Relaxed surfaces of Rb5AsS4Br2 (Amm2)

Miller indices refer to the conventional cell with roughly a = 10.0 Å, b = 10.8 Å, c = 8.0 Å. A slab's termination, or an adsorbate's site, needn't be the most stable one. Unless it was free, the lattice is the bulk crystal's, which may come from another functional.

A (011) slab (4 As, 8 Br, 20 Rb and 16 S atoms), relaxed in r2SCAN+rVV10 with the first 12 atoms held:
48
Lattice="9.9586 0 0 0 13.474 0 0 0 28.7124" pbc="T T F"
Rb 2.688 0.315 13.014
Rb 7.271 0.315 13.014
Rb 2.688 7.052 13.014
Rb 7.271 7.052 13.014
Br 0 5.488 14.356
Br 0 12.225 14.356
S 4.979 5.899 15.177
S 4.979 12.636 15.177
Rb 2.688 3.665 15.446
Rb 7.271 3.665 15.446
Rb 2.688 10.402 15.446
Rb 7.271 10.402 15.446
Br 0 4.056 8.037
Rb 2.6 6.503 8.712
Rb 7.358 6.503 8.712
S 4.979 3.828 8.806
Rb 2.647 1.584 9.085
Rb 7.312 1.584 9.085
S 4.979 9.678 9.21
S 4.979 13.015 10.623
Br 0 7.41 10.715
Br 0 0.691 10.88
As 4.979 4.341 10.931
S 4.979 6.501 10.911
As 4.979 10.833 11.011
Rb 0 10.765 11.172
Rb 0 4.074 11.317
S 3.184 3.578 11.911
S 6.775 3.578 11.911
S 3.182 10.428 12.215
S 6.776 10.428 12.215
As 4.979 6.582 17.244
S 4.979 8.763 17.193
As 4.979 13.235 17.252
S 4.979 1.942 17.367
Br 0 2.764 17.376
Rb 0 6.121 17.564
Br 0 9.443 17.604
Rb 0 12.883 17.657
S 3.194 5.901 18.283
S 6.765 5.901 18.283
S 3.21 12.46 18.258
S 6.749 12.46 18.258
Rb 2.768 9.314 19.388
Rb 7.191 9.314 19.388
Rb 2.519 2.029 19.537
Rb 7.439 2.029 19.537
Br 0 0.335 20.9

A (110) slab (3 As, 6 Br, 15 Rb and 12 S atoms), relaxed in r2SCAN+rVV10 with the first 14 atoms held:
36
Lattice="7.917 0 0 0 14.7663 0 0 0 26.6884" pbc="T T F"
Br 5.716 4.836 11.385
Br 1.758 4.572 11.626
S 0.795 8.874 12.03
S 6.139 11.353 12.176
Rb 7.669 14.116 12.756
Rb 3.711 7.001 13.049
Rb 3.914 2.691 13.344
As 7.451 10.074 13.344
Rb 3.711 13.148 13.64
Rb 7.669 6.033 13.933
S 6.139 8.795 14.512
S 0.795 11.275 14.659
Br 1.758 0.811 15.062
Br 5.716 0.547 15.303
S 2.627 0.63 7.992
S 4.806 12.647 8.522
Br 5.296 8.193 8.631
Rb 7.376 0.042 8.784
Rb 3.756 3.316 9.31
Rb 7.411 10.742 9.3
As 3.518 14.103 9.466
Rb 7.852 6.561 9.744
Rb 3.547 10.272 10.446
S 1.895 13.07 10.548
S 4.718 0.486 10.909
S 4.718 4.897 15.779
S 1.895 7.079 16.141
Rb 3.547 9.877 16.242
Rb 7.852 13.588 16.945
As 3.518 6.046 17.223
Rb 3.756 2.067 17.378
Rb 7.411 9.407 17.388
Rb 7.376 5.341 17.905
Br 5.296 11.956 18.057
S 4.806 7.502 18.167
S 2.627 4.752 18.696

A (011) slab (2 As, 4 Br, 10 Rb and 8 S atoms), relaxed in r2SCAN+rVV10 with the first 8 atoms held:
24
Lattice="6.737 0 0 0 9.9586 0 0 0 27.8915" pbc="T T F"
Rb 6.422 2.688 12.193
Rb 6.422 7.271 12.193
Br 1.249 0 13.535
S 0.838 4.979 14.356
Rb 3.072 2.688 14.625
Rb 3.072 7.271 14.625
As 0.208 4.979 16.436
S 4.772 4.979 16.392
S 2.897 4.979 7.68
Rb 5.309 2.869 8.208
Rb 5.309 7.089 8.208
Br 5.922 0 9.731
As 2.409 4.979 9.801
S 0.241 4.979 9.964
Rb 2.519 0 10.496
S 3.193 3.195 10.779
S 3.193 6.764 10.779
Br 4.144 0 16.273
Rb 0.707 0 17.033
S 0.97 3.201 17.384
S 0.97 6.758 17.384
Rb 4.495 2.543 18.688
Rb 4.495 7.415 18.688
Br 6.073 0 19.999

A (120) slab (6 As, 12 Br, 30 Rb and 24 S atoms), relaxed in r2SCAN+rVV10 with the first 26 atoms held:
72
Lattice="12.0234 0 0 5.2131 14.9512 0 0 0 30.2454" pbc="T T F"
Rb 10.87 4.641 12.732
Rb 13.476 12.117 12.732
Rb 6.468 2.199 13.257
Rb 9.075 9.675 13.257
S 4.327 4.567 13.603
S 6.933 12.042 13.603
S 1.219 2.925 14.268
S 3.826 10.401 14.268
Rb 7.177 6.144 14.407
Rb 9.784 13.62 14.407
Br 10.425 7.08 14.966
Br 13.031 14.556 14.966
As 3.109 3.601 15.123
As 5.716 11.077 15.123
Br 8.959 3.399 15.279
Br 11.566 10.875 15.279
Rb 10.921 0.647 15.838
Rb 13.528 8.122 15.838
S 4.169 1.897 15.978
S 6.776 9.373 15.978
S 2.756 5.114 16.642
S 5.362 12.59 16.642
Rb 11.63 4.592 16.989
Rb 14.236 12.067 16.989
Rb 7.095 1.765 17.514
Rb 9.701 9.241 17.514
Rb 6.125 14.832 8.091
S 10.069 14.47 8.296
S 8.02 7.047 8.493
Rb 10.23 4.791 8.691
Rb 12.845 12.72 8.706
Rb 5.924 2.52 9.347
S 4.93 5.65 9.577
Rb 10.432 9.071 9.791
Br 11.852 2.312 9.972
S 7.461 12.866 10.069
As 6.908 6.295 10.181
Br 13.836 9.966 10.189
Br 15.566 13.707 10.227
As 9.379 13.806 10.249
Br 12.455 6.422 10.518
Rb 5.157 10.803 11.031
Rb 2.527 3.748 11.092
S 7.937 4.563 11.096
S 10.7 12.327 11.156
S 4.057 0.617 11.556
S 6.767 7.889 11.671
Rb 3.428 7.497 11.897
Rb 6.043 14.948 12.268
Rb 7.938 14.294 17.953
Rb 5.262 6.837 18.214
S 12.505 1.69 18.647
S 15.081 9.285 18.709
S 12.039 7.491 19.029
Rb 3.355 3.25 19.12
Rb 6.2 10.569 19.068
Br 8.802 4.176 19.193
S 14.661 14.857 19.212
Br 9.31 11.877 19.915
As 11.404 0.414 20.041
Br 7.751 7.894 20.038
As 13.904 7.997 20.056
Br 5.22 0.858 20.302
S 5.656 13.489 20.304
S 2.911 6.15 20.501
Rb 11.792 4.561 20.734
Rb 14.792 11.895 20.911
Rb 8.156 1.959 21.446
Rb 10.363 9.102 21.437
S 13.524 9.068 21.893
S 11.324 1.392 21.969
Rb 8.102 14.321 22.064

A (131) slab (4 As, 8 Br, 20 Rb and 16 S atoms), relaxed in r2SCAN+rVV10 with the first 21 atoms held:
48
Lattice="12.0234 0 0 5.6419 11.4027 0 0 0 29.6958" pbc="T T F"
Rb 11.467 0.047 12.341
Rb 6.983 7.762 12.777
S 9.991 3.247 13.133
Br 5.201 4.904 13.137
As 11.051 5.153 13.194
Rb 3.239 2.171 13.784
S 9.834 6.667 14.169
Rb 10.779 9.886 14.22
S 12.941 4.898 14.254
S 7.629 10.506 14.315
Rb 15.314 7.1 14.928
Br 6.342 1.591 15.012
Rb 7.692 4.663 15.476
Rb 9.59 0.975 15.912
S 6.216 7.864 16.268
Br 13.449 9.52 16.272
As 7.276 9.769 16.329
Rb 11.487 6.787 16.918
S 6.059 11.283 17.304
Rb 13.385 3.1 17.355
S 9.166 9.514 17.389
S 2.875 0.658 7.934
Rb 5.957 1.598 8.107
Rb 5.522 10.585 8.159
Br 7.3 4.422 8.969
Br 8.896 0.305 9.456
Rb 10.414 3.358 9.694
As 2.747 0.451 10.08
S 7.467 9.958 10.542
Rb 12.321 9.152 10.572
S 1.522 2.075 10.873
S 4.723 0.501 11.054
Rb 2.633 5.23 11.13
S 11.469 5.933 11.204
Rb 7.105 2.618 11.746
Br 15.41 8.531 11.866
S 10.066 3.766 17.542
Rb 5.959 0.254 17.98
Br 3.076 5.899 18.075
Rb 15.917 9.166 18.467
Rb 6.211 4.925 18.988
S 8.946 0.874 19.265
As 9.972 2.827 19.519
Rb 2.025 0.039 20.036
Br 4.573 2.168 20.275
S 11.943 2.531 20.305
S 8.811 4.116 20.823
Rb 7.387 1.595 21.968
